Relaxed point defects in Ag2HgGeTe2Se2 (C2)

Each is one defect in a periodic cell, named by the atoms that it adds and removes. Nearby atoms may have rearranged, and its site needn't be the most stable one. Unless it was free, the lattice is the bulk crystal's, which may come from another functional.

Li in place of one Ag atom (Ag11Ge6Hg6LiSe12Te12), relaxed in r2SCAN+rVV10:
48
Lattice="-4.1194 9.1623 -5.5226 4.1194 9.1623 5.5226 5.2597 0 -10.9606" pbc="T T T"
Se 1.706 7.679 -14.587
Ag 2.718 6.428 -12.574
Ag 2.756 12.462 -12.578
Te 0.782 10.502 -11.935
Te 2.988 7.46 -10.055
Te 2.972 13.538 -10.065
Ag 1.061 9.466 -9.42
Se -0.895 7.684 -9.074
Se 5.848 4.631 -9.025
Se 5.845 10.738 -9.03
Ge 3.947 5.826 -8.232
Ge 3.943 11.925 -8.231
Ge 3.942 18.034 -8.242
Se 2.045 4.647 -7.42
Se 2.027 10.77 -7.415
Ag 0.104 6.428 -7.048
Ag 6.821 9.451 -7.012
Ag -0.038 12.465 -7.039
Te 4.878 7.466 -6.399
Te -1.806 10.38 -6.359
Te 4.93 13.56 -6.428
Hg 2.631 2.69 -5.478
Hg 2.586 8.795 -5.5
Hg 2.663 14.885 -5.496
Te 0.386 13.577 -4.569
Te 0.317 7.47 -4.537
Te 7.13 10.537 -4.528
Ag 5.186 6.39 -3.908
Ag 5.187 12.526 -3.912
Li -1.644 9.329 -3.788
Se 3.243 10.743 -3.554
Se 3.198 4.649 -3.535
Ge 1.344 11.929 -2.757
Ge 1.305 5.842 -2.731
Ge 1.323 18.026 -2.74
Se -0.552 10.718 -2.004
Se -0.577 4.634 -1.921
Se 6.167 7.686 -1.903
Ag 4.223 9.467 -1.532
Te 2.285 7.465 -0.918
Te 2.291 13.564 -0.928
Hg 0.062 2.659 -0.026
Hg 0.001 8.802 -0.02
Hg -0.02 14.859 -0.049
Te 4.482 10.516 0.983
Ag 2.544 6.387 1.574
Ag 2.539 12.519 1.589
Se 3.528 7.686 3.573
